Relaxed structures from a DFT study of these cases:
- the reaction Mo(CO)5* + H2 → Mo(CO)4(H2)* + CO on amorphous Si3N4 with 4.3 NH2 and 4.3 NH per nm², carrying the product of Mo(CO)6 → Mo(CO)5* + CO
- H2 adsorbed on amorphous Si3N4 with 4.3 NH2 and 4.3 NH per nm², carrying the product of Mo(CO)6 → Mo(CO)5* + CO
- the reaction Mo(CO)5* + H2 → Mo(CO)5(H2) (which leaves the surface) on amorphous Si3N4 with 4.3 NH2 and 4.3 NH per nm², carrying the product of Mo(CO)6 → Mo(CO)5* + CO

They can include metastable forms and reference structures, such as a clean host or a free molecule. Learned potentials proposed many of the starting structures, and made any amorphous part.

A slab (H28N46Si31), relaxed in r2SCAN+rVV10 with the first 39 atoms held:
105
Lattice="10.7284 0 0 0.5929 10.8538 0 0 0 27.5" pbc="T T F"
H 2.188 4.547 6
H 5.754 2.33 6.18
H 10.494 4.261 6.169
H 3.997 7.335 6.398
H 6.981 8.052 6.417
H 3.483 2.948 6.589
H 6.258 10.457 6.727
H 5.228 4.859 6.786
Si 1.007 4.577 6.898
H 1.956 8.568 7.009
H 10.335 1.802 7.178
N 3.734 6.919 7.282
Si 5.192 1.868 7.478
N 3.711 2.662 7.536
N 8.811 6.255 7.483
H 2.967 10.382 7.474
N 5.474 0.144 7.553
H 8.732 0.884 7.605
H 11.187 8.916 7.608
N 0.959 6.191 7.706
Si 7.428 7.49 7.714
N 8.138 0.096 7.828
Si 4.791 5.75 7.882
Si 2.231 7.385 7.867
N 10.335 8.554 8.019
N 1.193 3.546 8.275
Si 10.277 6.88 8.401
N 3.258 10.443 8.433
Si 10.619 2.415 8.501
N 6.178 6.616 8.522
Si 6.697 0.455 8.707
N 6.376 2.136 8.839
Si 2.889 3.427 8.774
Si 9.291 9.658 8.783
Si 8.696 4.95 8.914
N 7.897 8.588 8.904
N 9.094 3.269 8.985
N 3.942 4.813 9.137
N 2.371 7.853 9.543
Si 2.262 0.795 9.617
N 0.54 1.138 9.561
Si 3.485 9.262 9.629
Si 7.499 3.027 9.839
N 9.796 5.969 9.783
N 7.277 4.74 9.897
N 3.079 2.261 9.997
N 4.979 8.625 9.998
Si 6.638 8.918 10.039
Si 6.423 6.198 10.215
N 7.103 10.531 10.344
N 9.649 10.523 10.317
Si 3.922 5.09 10.826
N 3.427 10.559 10.808
Si 10.532 0.269 10.905
Si 1.964 7.062 11.103
N 7.033 7.589 11.098
N 5.012 6.282 11.248
N 2.298 5.338 11.285
Si 10.029 5.745 11.439
N 7.795 2.452 11.458
Si 8.427 10.339 11.509
Si 3.656 2.448 11.623
N 4.642 3.788 11.596
Si 4.702 7.943 11.612
N 0.962 9.673 11.608
N 10.51 4.111 11.785
N 11.108 7.046 11.761
N 3.035 7.985 12.144
N 4.74 1.268 12.247
N 10.504 1.355 12.277
Si 9.448 2.757 12.271
Si 4.376 10.703 12.267
Si 1.427 4.237 12.368
Si 10.635 8.571 12.421
N 8.958 8.859 12.372
Si 6.455 1.771 12.543
H 5.11 4.003 12.472
N 8.734 6.03 12.519
Si 7.915 7.511 12.541
N 2.223 2.706 12.577
N 5.264 9.275 12.584
Si 2.142 9.358 12.835
N 7.39 0.386 12.901
H 8.517 5.302 13.189
Si 1.305 1.396 13.276
N 2.942 10.811 13.318
H 5.754 9.116 13.457
H 7.863 10.668 13.724
N 6.215 2.889 13.82
N 9.068 3.218 13.91
N 0.859 8.801 13.875
N 1.294 4.834 14
N 7.026 7.629 14.032
H 0.997 5.8 14.075
H 7.023 3.359 14.204
H 6.379 6.874 14.233
H 9.842 3.75 14.3
H 8.87 2.438 14.527
H 5.487 2.698 14.492
H 2.125 4.702 14.564
H 0.971 8.122 14.614
H 7.614 7.765 14.844
N 1.021 1.725 14.927
H 0.613 2.6 15.212
H 0.717 0.958 15.507
